Relaxed structures from a DFT study of interstitial Cu at the coherent twin boundary on (111) in CdTe (F-43m)

They can include metastable forms and reference structures, such as a clean host or a free molecule. Learned potentials proposed many of the starting structures, and made any amorphous part.

A guest at one site (Cd120CuTe120, charge +1), relaxed in r2SCAN:
241
Lattice="13.9106 -8.0313 0 0 16.0625 0 0 0 37.8799" pbc="T T T"
Te 6.957 -4.018 2.818
Te 11.56 -4.006 2.817
Te 4.663 0.008 2.814
Te 9.282 0.005 2.817
Te 2.338 4.034 2.814
Te 6.954 4.015 2.823
Te 11.584 4.01 2.824
Te -0.001 8.034 2.818
Te 4.645 8.036 2.817
Te 9.264 8.027 2.824
Te 2.31 12.015 2.817
Te 13.898 8.025 2.878
Cd 13.9 -5.255 3.708
Cd 2.399 14.666 3.707
Cd 6.978 -1.347 3.754
Cd 11.595 -1.327 3.766
Cd 4.643 2.681 3.771
Cd 9.264 2.675 3.777
Cd 13.888 2.67 3.782
Cd 2.323 6.717 3.754
Cd 6.948 6.686 3.777
Cd 11.539 6.662 3.798
Cd 4.648 10.706 3.766
Cd 9.256 10.693 3.782
Cu 0.879 0.508 5.31
Te 13.886 -5.407 6.609
Te 11.585 -1.366 6.607
Te 6.969 -1.318 6.596
Te 4.652 2.686 6.611
Te 9.275 2.667 6.615
Te 13.897 2.659 6.616
Te 2.343 6.695 6.596
Te 6.947 6.699 6.615
Te 11.558 6.674 6.629
Te 4.61 10.717 6.607
Te 9.251 10.706 6.616
Te 2.26 14.729 6.609
Cd 4.723 -2.694 7.584
Cd 9.263 -2.688 7.588
Cd 6.965 1.347 7.593
Cd 11.582 1.315 7.58
Cd 9.236 5.333 7.594
Cd 13.848 5.314 7.602
Cd 0.028 5.437 7.583
Cd 4.649 5.358 7.593
Cd 11.525 9.336 7.602
Cd 2.303 9.366 7.589
Cd 6.929 9.374 7.58
Cd 2.387 1.379 7.651
Te 9.254 -2.686 10.419
Te 13.897 -2.699 10.405
Te 2.307 1.332 10.448
Te 6.942 1.33 10.422
Te 11.577 1.325 10.415
Te 4.623 5.348 10.422
Te 9.252 5.342 10.425
Te 13.888 5.341 10.427
Te 2.301 9.358 10.419
Te 6.936 9.364 10.415
Te 11.569 9.357 10.427
Te 4.611 13.385 10.405
Cd 13.882 -5.368 11.382
Cd 6.936 -1.347 11.375
Cd 11.576 -1.349 11.369
Cd 4.639 2.679 11.39
Cd 9.263 2.665 11.381
Cd 13.892 2.659 11.38
Cd 2.302 6.681 11.375
Cd 6.939 6.69 11.381
Cd 11.567 6.678 11.384
Cd 4.619 10.701 11.369
Cd 9.248 10.702 11.38
Cd 2.291 14.707 11.382
Te 13.898 -5.36 14.206
Te 6.942 -1.348 14.202
Te 11.583 -1.349 14.198
Te 4.626 2.671 14.214
Te 9.262 2.668 14.208
Te 13.897 2.67 14.207
Te 2.303 6.686 14.202
Te 6.942 6.688 14.208
Te 11.579 6.685 14.21
Te 4.623 10.706 14.198
Te 9.26 10.701 14.207
Te 2.307 14.717 14.206
Cd 11.577 -4.022 15.159
Cd 4.628 -0.008 15.16
Cd 9.264 -0.011 15.154
Cd 13.896 -0.007 15.159
Cd 2.307 4.012 15.16
Cd 6.947 4.011 15.162
Cd 11.579 4.007 15.162
Cd 4.622 8.028 15.154
Cd 9.26 8.025 15.162
Cd 13.897 8.024 15.159
Cd 2.305 12.038 15.159
Cd 6.941 12.039 15.159
Te 11.583 -4.021 17.99
Te 4.628 -0.006 17.991
Te 9.265 -0.007 17.986
Te 13.901 -0.006 17.99
Te 2.309 4.011 17.991
Te 6.947 4.011 17.993
Te 11.583 4.01 17.993
Te 4.626 8.028 17.986
Te 9.264 8.027 17.993
Te 13.902 8.027 17.99
Te 2.309 12.042 17.99
Te 6.945 12.042 17.99
Cd 9.264 -2.682 18.939
Cd 13.901 -2.682 18.94
Cd 2.31 1.334 18.939
Cd 6.948 1.333 18.938
Cd 11.582 1.332 18.939
Cd 9.265 5.35 18.941
Cd 13.902 5.35 18.939
Cd 4.628 5.351 18.938
Cd 2.309 9.365 18.939
Cd 6.944 9.364 18.939
Cd 11.583 9.365 18.939
Cd 4.628 13.38 18.94
Te 9.268 -2.68 21.774
Te 13.905 -2.68 21.775
Te 2.313 1.336 21.774
Te 6.95 1.335 21.774
Te 11.586 1.335 21.774
Te 4.631 5.352 21.774
Te 9.268 5.351 21.776
Te 13.905 5.351 21.774
Te 2.313 9.367 21.774
Te 6.949 9.367 21.774
Te 11.587 9.367 21.774
Te 4.631 13.383 21.775
Cd 13.905 -5.357 22.719
Cd 6.95 -1.342 22.719
Cd 11.587 -1.342 22.72
Cd 4.632 2.675 22.718
Cd 9.269 2.674 22.719
Cd 13.905 2.674 22.718
Cd 2.313 6.69 22.719
Cd 6.95 6.69 22.719
Cd 11.587 6.69 22.72
Cd 4.631 10.706 22.72
Cd 9.268 10.705 22.718
Cd 2.313 14.721 22.719
Te 13.908 -5.356 25.558
Te 6.952 -1.34 25.558
Te 11.591 -1.34 25.558
Te 4.634 2.676 25.557
Te 9.272 2.676 25.558
Te 13.909 2.677 25.557
Te 2.315 6.691 25.558
Te 6.954 6.692 25.558
Te 11.591 6.692 25.558
Te 4.635 10.708 25.558
Te 9.272 10.707 25.557
Te 2.316 14.723 25.558
Cd 11.591 -4.017 26.503
Cd 4.634 -0.001 26.503
Cd 9.272 -0.001 26.5
Cd 13.908 0.001 26.504
Cd 2.316 4.014 26.503
Cd 6.953 4.015 26.5
Cd 11.591 4.015 26.504
Cd 4.635 8.03 26.5
Cd 9.273 8.031 26.504
Cd 13.909 8.03 26.505
Cd 2.316 12.047 26.503
Cd 6.955 12.045 26.503
Te 9.275 0.001 29.348
Te 6.956 4.016 29.348
Te 4.638 8.032 29.348
Te 6.961 -4.017 29.352
Te 11.595 -4.014 29.352
Te 0.002 0.001 29.354
Te 4.637 0 29.352
Te 2.318 4.016 29.352
Te 11.594 4.019 29.352
Te 0.001 8.037 29.352
Te 9.277 8.032 29.352
Te 2.321 12.049 29.352
Cd 9.28 -5.355 30.292
Cd 2.319 -1.337 30.292
Cd 6.957 -1.338 30.284
Cd 11.594 -1.336 30.285
Cd 0.001 2.677 30.292
Cd 4.638 2.678 30.285
Cd 9.275 2.678 30.283
Cd 2.319 6.695 30.284
Cd 6.957 6.694 30.283
Cd 11.595 6.695 30.293
Cd 0.002 10.714 30.292
Cd 4.64 10.709 30.285
Te 9.285 -5.354 33.139
Te 2.321 -1.336 33.141
Te 6.96 -1.337 33.13
Te 11.597 -1.333 33.131
Te 0.003 2.679 33.141
Te 4.643 2.681 33.132
Te 9.279 2.68 33.129
Te 2.323 6.697 33.13
Te 6.96 6.696 33.129
Te 11.598 6.696 33.142
Te 0.006 10.719 33.14
Te 4.644 10.71 33.131
Cd 11.6 -6.693 34.083
Cd 4.644 -2.676 34.062
Cd 9.279 -2.673 34.064
Cd 2.326 1.343 34.063
Cd 6.962 1.341 34.062
Cd 11.597 1.344 34.063
Cd 0.004 5.36 34.062
Cd 4.642 5.36 34.062
Cd 9.275 5.355 34.063
Cd 2.324 9.373 34.064
Cd 6.963 9.372 34.063
Cd 0.004 13.392 34.083
Te 11.599 -6.69 36.943
Te 4.648 -2.679 36.913
Te 9.279 -2.67 36.913
Te 6.972 1.345 36.911
Te 11.602 1.348 36.912
Te 2.359 1.362 36.922
Te 0.003 5.365 36.913
Te 4.65 5.366 36.911
Te 9.274 5.354 36.913
Te 2.327 9.372 36.913
Te 6.968 9.374 36.912
Te 0.005 13.391 36.943
Cd 11.598 -4 37.846
Cd 0.043 0.025 37.772
Cd 4.669 -0.008 37.843
Cd 9.288 0.006 37.85
Cd 2.327 4.048 37.843
Cd 4.649 8.041 37.85
Cd 2.335 12.045 37.845
Cd 6.968 -4.016 37.85
Cd 6.957 4.017 37.857
Cd 11.582 4.019 37.858
Cd 0.006 8.043 37.85
Cd 9.271 8.022 37.858

A guest at one site (Cd120CuTe120, charge +1), relaxed in r2SCAN:
241
Lattice="13.9106 -8.0313 0 0 16.0625 0 0 0 37.8799" pbc="T T T"
Te 11.577 -4.026 2.823
Te 4.621 -0.007 2.831
Te 9.261 -0.007 2.819
Te 13.897 -0.009 2.818
Te 2.305 4.005 2.831
Te 6.931 4.002 2.833
Te 11.575 4.005 2.819
Te 4.624 8.023 2.819
Te 9.256 8.021 2.819
Te 13.896 8.023 2.828
Te 2.302 12.039 2.823
Te 6.941 12.039 2.818
Cd 6.944 -1.347 3.75
Cd 2.305 6.687 3.75
Cd 11.573 6.682 3.748
Cd 13.894 -5.362 3.757
Cd 11.578 -1.346 3.751
Cd 4.616 2.665 3.782
Cd 9.257 2.668 3.755
Cd 13.893 2.667 3.751
Cd 6.939 6.682 3.755
Cd 4.623 10.7 3.751
Cd 9.257 10.698 3.751
Cd 2.304 14.713 3.757
Te 13.87 -5.354 6.617
Te 6.946 -1.346 6.599
Te 11.575 -1.348 6.599
Te 4.609 2.661 6.643
Te 9.253 2.669 6.604
Te 13.889 2.658 6.6
Te 2.308 6.688 6.599
Te 6.938 6.679 6.604
Te 11.568 6.679 6.598
Te 4.62 10.698 6.599
Te 9.247 10.699 6.6
Te 2.299 14.689 6.617
Cd 9.261 -2.688 7.542
Cd 13.899 -2.665 7.538
Cd 2.267 1.309 7.462
Cd 11.568 1.327 7.543
Cd 13.873 5.329 7.535
Cd 11.552 9.35 7.535
Cd 2.302 9.364 7.542
Cd 6.933 9.355 7.543
Cd 4.642 13.37 7.538
Cd 6.947 1.322 7.552
Cd 9.253 5.342 7.551
Cd 4.619 5.355 7.552
Te 4.663 -2.689 10.394
Te 9.265 -2.681 10.395
Te 6.958 1.334 10.403
Te 11.576 1.329 10.395
Te 9.266 5.349 10.403
Te 13.879 5.333 10.391
Te 0.003 5.382 10.394
Te 4.635 5.358 10.403
Te 2.31 9.365 10.395
Te 6.939 9.36 10.395
Te 11.559 9.353 10.391
Te 2.326 1.343 10.454
Cd 13.822 -5.301 11.282
Cd 11.574 -1.341 11.343
Cd 13.897 2.651 11.332
Cd 4.625 10.694 11.343
Cd 9.244 10.71 11.331
Cd 2.32 14.621 11.282
Cd 6.967 -1.33 11.364
Cd 4.685 2.705 11.374
Cd 9.273 2.678 11.356
Cd 2.332 6.699 11.364
Cd 6.955 6.691 11.356
Cd 11.576 6.683 11.355
Cu 1.426 0.825 12.88
Te 11.611 -1.353 14.183
Te 2.334 -1.29 14.183
Te 6.971 -1.342 14.197
Te 0.049 2.667 14.183
Te 4.664 2.693 14.205
Te 9.273 2.665 14.194
Te 13.877 2.671 14.174
Te 2.323 6.708 14.197
Te 6.945 6.699 14.194
Te 11.567 6.678 14.194
Te 4.633 10.732 14.184
Te 9.252 10.683 14.174
Cd 6.957 -4.012 15.161
Cd 11.498 -4.005 15.158
Cd 4.695 0.03 15.171
Cd 9.293 -0.009 15.155
Cd 6.986 4.034 15.169
Cd 11.572 4.005 15.169
Cd 2.373 4.051 15.171
Cd 0.004 8.031 15.161
Cd 9.254 8.019 15.169
Cd 13.834 7.987 15.225
Cd 4.639 8.053 15.155
Cd 2.28 11.961 15.158
Te 6.971 -4.018 17.987
Te 11.619 -4.023 17.974
Te 0.013 0.007 18.018
Te 4.65 0.004 17.991
Te 9.286 -0.003 17.984
Te 2.329 4.025 17.991
Te 6.963 4.02 17.995
Te 11.593 4.017 17.994
Te 0.006 8.047 17.987
Te 4.64 8.043 17.984
Te 9.275 8.031 17.994
Te 2.325 12.074 17.974
Cd 4.661 -2.674 18.942
Cd 9.294 -2.68 18.936
Cd 6.974 1.342 18.946
Cd 0.015 5.374 18.942
Cd 4.649 5.368 18.946
Cd 2.326 9.389 18.936
Cd 11.594 1.34 18.951
Cd 2.345 1.354 18.951
Cd 13.906 5.348 18.953
Cd 9.277 5.356 18.957
Cd 6.957 9.37 18.951
Cd 11.585 9.369 18.953
Te 11.596 -6.69 21.778
Te 4.641 -2.677 21.77
Te 9.282 -2.68 21.766
Te 2.324 1.341 21.777
Te 6.96 1.339 21.774
Te 11.594 1.34 21.778
Te 0.002 5.357 21.77
Te 4.64 5.358 21.774
Te 9.277 5.356 21.784
Te 2.32 9.378 21.766
Te 6.958 9.371 21.778
Te 0.004 13.387 21.779
Cd 9.275 -5.353 22.73
Cd 2.325 -1.337 22.727
Cd 6.962 -1.341 22.721
Cd 11.594 -1.338 22.728
Cd 0.005 2.682 22.727
Cd 4.644 2.681 22.727
Cd 9.276 2.677 22.732
Cd 2.32 6.7 22.721
Cd 6.957 6.694 22.732
Cd 11.595 6.694 22.732
Cd 0.002 10.709 22.73
Cd 4.639 10.709 22.728
Te 9.273 -5.355 25.56
Te 2.319 -1.338 25.558
Te 6.956 -1.34 25.553
Te 11.592 -1.34 25.558
Te 0.001 2.678 25.558
Te 4.637 2.677 25.558
Te 9.273 2.676 25.562
Te 2.317 6.694 25.553
Te 6.954 6.693 25.562
Te 11.593 6.693 25.562
Te 0 10.708 25.56
Te 4.636 10.708 25.559
Cd 6.954 -4.016 26.512
Cd 11.592 -4.017 26.512
Cd 0.001 0.001 26.513
Cd 4.639 -0.001 26.51
Cd 9.273 -0.002 26.512
Cd 2.319 4.018 26.51
Cd 6.954 4.015 26.514
Cd 11.591 4.015 26.514
Cd -0.001 8.03 26.512
Cd 4.634 8.031 26.512
Cd 9.273 8.031 26.514
Cd 2.318 12.047 26.512
Te 11.589 -4.019 29.352
Te 4.633 -0.003 29.35
Te 9.27 -0.004 29.352
Te 13.907 -0.003 29.352
Te 2.315 4.014 29.35
Te 6.951 4.013 29.354
Te 11.588 4.013 29.354
Te 4.632 8.029 29.352
Te 9.269 8.028 29.354
Te 13.907 8.029 29.353
Te 2.314 12.045 29.352
Te 6.951 12.045 29.352
Cd 13.908 -5.357 30.298
Cd 6.951 -1.341 30.298
Cd 11.589 -1.342 30.297
Cd 4.632 2.674 30.297
Cd 9.269 2.674 30.298
Cd 13.907 2.675 30.297
Cd 2.314 6.69 30.298
Cd 6.95 6.69 30.298
Cd 11.588 6.69 30.299
Cd 4.633 10.707 30.297
Cd 9.27 10.706 30.297
Cd 2.315 14.722 30.297
Te 13.903 -5.359 33.136
Te 6.948 -1.343 33.137
Te 11.586 -1.344 33.135
Te 4.628 2.672 33.136
Te 9.265 2.671 33.136
Te 13.903 2.673 33.135
Te 2.311 6.688 33.137
Te 6.946 6.687 33.136
Te 11.582 6.687 33.138
Te 4.629 10.705 33.135
Te 9.267 10.703 33.135
Te 2.31 14.72 33.136
Cd 9.267 -2.682 34.075
Cd 13.904 -2.683 34.078
Cd 2.31 1.334 34.078
Cd 6.946 1.334 34.078
Cd 11.584 1.334 34.074
Cd 4.628 5.348 34.078
Cd 9.263 5.348 34.078
Cd 13.902 5.35 34.077
Cd 2.311 9.366 34.075
Cd 6.947 9.365 34.074
Cd 11.585 9.364 34.077
Cd 4.629 13.382 34.077
Te 9.264 -2.684 36.918
Te 13.901 -2.686 36.921
Te 2.307 1.332 36.922
Te 6.942 1.331 36.921
Te 11.581 1.332 36.916
Te 4.624 5.346 36.921
Te 9.257 5.344 36.922
Te 13.898 5.349 36.92
Te 2.307 9.365 36.918
Te 6.944 9.364 36.916
Te 11.581 9.361 36.92
Te 4.625 13.381 36.921
Cd 11.582 -4.024 37.855
Cd 4.624 -0.005 37.862
Cd 9.263 -0.007 37.852
Cd 13.9 -0.007 37.851
Cd 2.308 4.007 37.862
Cd 6.939 4.006 37.864
Cd 11.579 4.008 37.852
Cd 4.626 8.025 37.852
Cd 9.261 8.023 37.852
Cd 13.899 8.025 37.859
Cd 2.306 12.042 37.855
Cd 6.944 12.041 37.851

A guest at one site (Cd120CuTe120, charge +1), relaxed in r2SCAN:
241
Lattice="13.9106 -8.0313 0 0 16.0625 0 0 0 37.8799" pbc="T T T"
Te 6.957 -4.017 2.818
Te 11.589 -4.011 2.812
Te 0 0 2.783
Te 4.643 0 2.812
Te 9.274 0 2.829
Te 2.322 4.021 2.812
Te 6.954 4.015 2.817
Te 11.59 4.01 2.812
Te 0 8.033 2.818
Te 4.637 8.031 2.829
Te 9.268 8.032 2.813
Te 2.321 12.041 2.812
Cd 9.277 -5.356 3.743
Cd 2.319 -1.339 3.697
Cd 0 2.678 3.696
Cd 4.635 2.676 3.742
Cd 11.592 6.692 3.697
Cd 0 10.712 3.743
Cd 6.957 -1.344 3.756
Cd 11.597 -1.335 3.756
Cd 9.268 2.679 3.756
Cd 2.314 6.697 3.756
Cd 6.954 6.687 3.756
Cd 4.643 10.71 3.756
Te 9.244 -5.338 6.594
Te 11.588 -1.366 6.606
Te 2.281 -1.318 6.58
Te 6.935 -1.321 6.606
Te 0 2.635 6.579
Te 4.668 2.694 6.593
Te 9.3 2.687 6.606
Te 2.324 6.665 6.606
Te 6.977 6.71 6.606
Te 11.631 6.714 6.58
Te 0 10.674 6.594
Te 4.611 10.719 6.606
Cu 0.001 0.002 6.758
Cd 11.5 -6.639 7.633
Cd 4.691 -2.707 7.637
Cd 9.249 -2.666 7.579
Cd 11.595 1.311 7.578
Cd 2.411 1.392 7.631
Cd 6.979 1.354 7.579
Cd 9.222 5.325 7.637
Cd 0.001 5.416 7.638
Cd 4.662 5.366 7.579
Cd 2.316 9.343 7.579
Cd 6.932 9.385 7.578
Cd 0 13.279 7.634
Te 11.583 -6.687 10.444
Te 4.631 -2.673 10.447
Te 9.269 -2.676 10.414
Te 2.327 1.344 10.443
Te 6.959 1.343 10.414
Te 11.594 1.334 10.413
Te 0 5.347 10.447
Te 4.642 5.356 10.414
Te 9.28 5.358 10.446
Te 2.317 9.365 10.414
Te 6.952 9.374 10.413
Te 0 13.376 10.444
Cd 9.253 -5.342 11.392
Cd 2.314 -1.335 11.395
Cd 6.963 -1.328 11.383
Cd 11.58 -1.337 11.383
Cd 0 2.671 11.396
Cd 4.657 2.689 11.392
Cd 9.279 2.666 11.383
Cd 2.331 6.694 11.383
Cd 6.948 6.703 11.383
Cd 11.597 6.696 11.396
Cd 0 10.685 11.392
Cd 4.632 10.697 11.383
Te 9.271 -5.352 14.215
Te 2.317 -1.337 14.217
Te 6.956 -1.337 14.209
Te 11.591 -1.338 14.209
Te 0 2.676 14.217
Te 4.64 2.679 14.214
Te 9.275 2.677 14.209
Te 2.32 6.693 14.209
Te 6.955 6.694 14.209
Te 11.593 6.694 14.218
Te 0 10.705 14.214
Te 4.636 10.708 14.209
Cd 6.952 -4.013 15.166
Cd 11.59 -4.013 15.166
Cd 0 0 15.175
Cd 4.64 0.001 15.166
Cd 9.274 0 15.166
Cd 2.321 4.018 15.166
Cd 6.959 4.018 15.166
Cd 11.592 4.013 15.166
Cd 0 8.027 15.166
Cd 4.637 8.032 15.166
Cd 9.271 8.032 15.166
Cd 2.319 12.044 15.166
Te 6.954 -4.014 17.994
Te 11.592 -4.015 17.994
Te 0 0.001 18.001
Te 4.637 0.001 17.995
Te 9.274 0.001 17.995
Te 2.319 4.017 17.995
Te 6.956 4.017 17.994
Te 11.592 4.016 17.995
Te 0 8.031 17.994
Te 4.637 8.032 17.995
Te 9.273 8.032 17.995
Te 2.318 12.047 17.994
Cd 11.591 -6.691 18.946
Cd 4.636 -2.676 18.945
Cd 9.273 -2.676 18.944
Cd 2.32 1.34 18.946
Cd 6.956 1.34 18.944
Cd 11.593 1.339 18.944
Cd 0 5.354 18.945
Cd 4.637 5.355 18.944
Cd 9.274 5.355 18.945
Cd 2.318 9.37 18.944
Cd 6.955 9.371 18.944
Cd 0 13.384 18.946
Te 11.592 -6.692 21.778
Te 4.637 -2.676 21.777
Te 9.274 -2.676 21.777
Te 2.319 1.34 21.778
Te 6.955 1.34 21.777
Te 11.592 1.339 21.777
Te 0 5.355 21.777
Te 4.637 5.355 21.777
Te 9.274 5.355 21.777
Te 2.318 9.371 21.777
Te 6.955 9.371 21.777
Te 0 13.386 21.778
Cd 9.273 -5.353 22.723
Cd 2.318 -1.338 22.723
Cd 6.955 -1.337 22.722
Cd 11.592 -1.338 22.722
Cd 0 2.678 22.723
Cd 4.638 2.678 22.723
Cd 9.274 2.678 22.722
Cd 2.319 6.693 22.722
Cd 6.955 6.694 22.722
Cd 11.592 6.694 22.723
Cd 0 10.709 22.723
Cd 4.637 10.709 22.722
Te 9.273 -5.353 25.559
Te 2.319 -1.338 25.559
Te 6.955 -1.338 25.558
Te 11.592 -1.338 25.558
Te 0 2.678 25.559
Te 4.637 2.678 25.559
Te 9.274 2.677 25.558
Te 2.319 6.693 25.558
Te 6.955 6.693 25.558
Te 11.592 6.693 25.559
Te 0 10.708 25.559
Te 4.637 10.709 25.558
Cd 6.955 -4.015 26.504
Cd 11.592 -4.015 26.505
Cd 0 0 26.504
Cd 4.637 0.001 26.504
Cd 9.274 0 26.504
Cd 2.319 4.016 26.505
Cd 6.956 4.016 26.504
Cd 11.592 4.016 26.505
Cd 0 8.031 26.504
Cd 4.637 8.032 26.505
Cd 9.273 8.032 26.504
Cd 2.318 12.047 26.504
Te 6.954 -4.015 29.35
Te 11.592 -4.016 29.35
Te 0 0 29.349
Te 4.637 0.001 29.35
Te 9.274 0 29.35
Te 2.319 4.016 29.35
Te 6.957 4.016 29.35
Te 11.593 4.015 29.35
Te 0 8.03 29.35
Te 4.637 8.031 29.35
Te 9.274 8.032 29.35
Te 2.318 12.046 29.35
Cd 9.272 -5.353 30.287
Cd 2.319 -1.339 30.286
Cd 6.956 -1.338 30.288
Cd 11.592 -1.339 30.288
Cd 0 2.678 30.286
Cd 4.639 2.678 30.287
Cd 9.274 2.677 30.288
Cd 2.319 6.692 30.288
Cd 6.956 6.693 30.288
Cd 11.592 6.693 30.286
Cd 0 10.707 30.287
Cd 4.637 10.708 30.288
Te 9.27 -5.352 33.131
Te 2.319 -1.339 33.13
Te 6.955 -1.338 33.132
Te 11.592 -1.339 33.132
Te 0 2.677 33.13
Te 4.641 2.679 33.131
Te 9.275 2.677 33.132
Te 2.319 6.692 33.132
Te 6.956 6.693 33.132
Te 11.592 6.692 33.129
Te 0 10.704 33.131
Te 4.636 10.708 33.132
Cd 11.59 -6.692 34.057
Cd 4.637 -2.677 34.063
Cd 9.273 -2.676 34.067
Cd 2.321 1.34 34.057
Cd 6.957 1.338 34.067
Cd 11.592 1.337 34.067
Cd 0 5.354 34.063
Cd 4.638 5.355 34.067
Cd 9.274 5.354 34.063
Cd 2.319 9.368 34.067
Cd 6.954 9.37 34.067
Cd 0 13.382 34.057
Te 11.587 -6.69 36.906
Te 4.638 -2.678 36.912
Te 9.272 -2.674 36.916
Te 2.324 1.342 36.906
Te 6.959 1.338 36.916
Te 11.591 1.335 36.916
Te 0 5.355 36.912
Te 4.639 5.357 36.916
Te 9.273 5.353 36.912
Te 2.32 9.366 36.916
Te 6.952 9.37 36.916
Te 0 13.379 36.906
Cd 6.956 -4.016 37.846
Cd 11.591 -4.013 37.838
Cd 0 0 37.803
Cd 4.64 -0.001 37.839
Cd 2.319 4.018 37.839
Cd 6.956 4.015 37.845
Cd 11.591 4.013 37.839
Cd 0 8.031 37.846
Cd 9.271 8.03 37.839
Cd 2.32 12.045 37.839
Cd 9.274 0 37.857
Cd 4.637 8.031 37.856
